Relaxed point defects in VAlNi6 (P63/mmc)

Each is one defect in a periodic cell, named by the atoms that it adds and removes. Nearby atoms may have rearranged, and its site needn't be the most stable one. Unless it was free, the lattice is the bulk crystal's, which may come from another functional.

One V vacancy (Al8Ni48V7, net moment 3.8 μB), relaxed in r2SCAN:
63
Lattice="-4.9781 0 8.0849 -4.9781 0 -8.0849 4.9781 -8.6223 0" pbc="T T T"
Ni -1.239 -6.476 -8.081
Ni -1.259 -7.898 -6.065
Ni -2.493 -5.77 -6.057
Ni -3.753 -3.583 -6.063
Ni -4.978 -1.45 -6.073
V -4.978 -0.001 -4.095
Ni -3.737 -6.465 -4.035
Ni -1.246 -6.467 -4.042
V -2.491 -4.311 -4.042
Ni 0 -4.311 -4.042
Ni -3.737 -2.157 -4.05
Ni -1.246 -2.155 -4.043
Ni -2.489 0 -4.042
Al -2.492 -7.187 -2.014
Ni 0 -7.167 -2.026
Al 2.492 -7.187 -2.014
Ni -3.753 -5.039 -2.021
Ni -1.227 -5.041 -2.024
Ni 1.227 -5.041 -2.024
Al -4.978 -2.873 -2.017
Ni -2.493 -2.852 -2.028
Al 0 -2.869 -2.02
Ni -6.238 -0.729 -2.029
Ni -3.718 -0.729 -2.029
Ni -1.259 -0.724 -2.02
Ni -3.739 -6.476 0.004
Ni -1.243 -6.467 0
Ni 1.243 -6.467 0
Ni -4.978 -4.311 0.004
V -2.489 -4.311 0
Ni 0 -4.312 -0.004
V 2.489 -4.311 0
Ni -6.221 -2.156 0
Ni -3.735 -2.156 0
Ni -1.239 -2.147 -0.004
Ni -7.477 0 0
V -4.978 0 0
Ni -2.479 0 0
Ni -3.719 -7.898 2.02
Ni -1.26 -7.893 2.029
Ni 1.26 -7.893 2.029
Al -4.978 -5.753 2.02
Ni -2.485 -5.77 2.028
Al 0 -5.749 2.017
Ni -6.205 -3.581 2.024
Ni -3.751 -3.581 2.024
Ni -1.225 -3.583 2.021
Ni -4.978 -1.455 2.026
Al -7.47 -1.435 2.014
Al -2.486 -1.435 2.014
Ni -3.732 -6.467 4.043
Ni -1.241 -6.465 4.05
V -2.487 -4.311 4.042
Ni 0 -4.311 4.042
Ni -3.732 -2.155 4.042
Ni -1.241 -2.157 4.035
Ni -2.489 0 4.042
V -4.978 0.001 4.095
Ni 0 -7.172 6.073
Ni -1.225 -5.039 6.063
Ni -2.485 -2.852 6.057
Ni -3.719 -0.724 6.065
Ni -3.739 -2.147 8.081

One Ni vacancy (Al8Ni47V8), relaxed in r2SCAN:
63
Lattice="-4.9781 0 8.0849 -4.9781 0 -8.0849 4.9781 -8.6223 0" pbc="T T T"
Ni -1.26 -7.899 -6.062
Ni -2.489 -5.772 -6.061
Ni -3.747 -3.576 -6.07
Ni -4.964 -1.454 -6.073
Ni -3.728 -2.151 -4.055
Ni -2.489 -8.617 -4.03
Ni -3.728 -6.471 -4.03
Ni -1.25 -6.471 -4.03
Ni 1.245 -6.466 -4.037
Ni -4.974 -4.311 -4.042
V -2.489 -4.311 -4.042
Ni -0.004 -4.311 -4.042
V -4.978 0 -4.042
Al -2.489 -7.221 -1.956
Ni -0.014 -7.168 -2.012
Al 2.489 -7.186 -2.023
Ni -3.747 -5.046 -2.015
Ni -1.231 -5.046 -2.015
Ni 1.226 -5.039 -2.019
Al -4.972 -2.874 -2.03
Ni -2.489 -2.85 -2.024
Al -0.006 -2.874 -2.03
Ni -6.245 -0.723 -2.004
Ni -3.719 -0.723 -2.023
Ni -1.26 -0.723 -2.023
Ni -3.733 -6.474 0.014
Ni -1.245 -6.474 0.014
Ni 1.241 -6.472 0.001
Ni 3.737 -6.472 0.001
Ni -4.978 -4.311 0
V -2.489 -4.304 0.001
Ni 0 -4.311 0
V 2.489 -4.319 -0.001
Ni -3.737 -2.15 -0.001
Ni -1.241 -2.15 -0.001
Ni -6.223 -2.149 -0.014
V -9.896 0 0
V -5.038 0 0
Ni -2.489 0 0
Ni -3.711 -7.899 2.004
Ni -1.267 -7.899 2.004
Ni 1.26 -7.899 2.023
Ni -2.489 -5.78 2.014
Al -4.984 -5.748 2.03
Al 0.006 -5.748 2.03
Ni -6.209 -3.576 2.015
Ni -3.752 -3.584 2.019
Ni -1.226 -3.584 2.019
Ni -4.992 -1.454 2.012
Al -7.467 -1.401 1.956
Al -2.489 -1.436 2.023
Ni -1.245 -6.466 4.048
V -2.489 -4.311 4.042
Ni -6.228 -2.151 4.03
Ni -3.733 -2.156 4.037
Ni -1.245 -2.156 4.037
Ni -7.467 -0.005 4.03
V -4.978 0 4.042
Ni 0.014 -7.168 6.073
Ni -1.226 -5.039 6.065
Ni -2.489 -2.842 6.071
Ni -3.711 -0.723 6.081
Ni -3.733 -2.149 8.071

One Al vacancy (Al7Ni48V8, net moment 1.3 μB), relaxed in r2SCAN:
63
Lattice="-4.9781 0 8.0849 -4.9781 0 -8.0849 4.9781 -8.6223 0" pbc="T T T"
V 0 -8.606 -8.068
V -2.475 -4.32 -8.071
Ni -1.249 -7.867 -6.064
Ni -2.46 -5.77 -6.064
Ni -3.751 -3.583 -6.064
Ni -4.978 -1.457 -6.064
V 0 -8.606 -4.06
Ni -1.228 -6.458 -4.073
V -2.475 -4.32 -4.057
Ni -2.485 -8.619 -4.044
Ni 2.485 -8.619 -4.044
Ni -3.731 -6.464 -4.043
Ni -4.978 -4.309 -4.035
Ni -6.219 -2.157 -4.036
Ni -3.737 -2.157 -4.036
Al -2.489 -7.174 -2.021
Ni 0 -7.163 -2.028
Al 2.489 -7.174 -2.021
Ni -3.752 -5.04 -2.012
Ni -1.226 -5.04 -2.031
Ni 1.226 -5.04 -2.031
Al -4.978 -2.887 -1.993
Ni -2.489 -2.854 -2.021
Al 0 -2.887 -2.049
Ni -6.24 -0.729 -2.019
Ni -3.716 -0.729 -2.019
Ni -1.262 -0.729 -2.024
Ni -2.493 -8.619 0.001
Ni 2.493 -8.619 0.001
Ni -6.206 -6.458 0.03
Ni -3.751 -6.458 0.03
Ni -1.247 -6.464 0
Ni 1.247 -6.464 0
Ni -4.978 -4.336 0.039
V -2.503 -4.32 0.014
Ni 0 -4.309 -0.008
Ni -6.225 -2.158 0.007
Ni -3.731 -2.158 0.007
Ni -1.241 -2.157 -0.007
Ni 1.241 -2.157 -0.007
V -4.978 0.001 -0.002
Ni -3.729 -7.867 2.021
Ni -1.264 -7.891 2.021
Ni 1.264 -7.891 2.021
Ni -2.518 -5.77 2.021
Al 0 -5.746 2.021
Ni -6.191 -3.606 2.021
Ni -3.765 -3.606 2.021
Ni -1.227 -3.583 2.021
Ni -4.978 -1.458 2.021
Al -7.471 -1.435 2.021
Al -2.485 -1.435 2.021
Ni -3.751 -6.458 4.012
Ni -1.247 -6.464 4.042
Ni -4.978 -4.336 4.004
V -2.503 -4.32 4.028
Ni -6.225 -2.158 4.035
Ni -3.731 -2.158 4.035
V -4.978 0.001 4.044
Ni 0 -7.163 6.07
Ni -1.226 -5.04 6.073
Ni -2.489 -2.854 6.064
Ni -3.716 -0.729 6.061
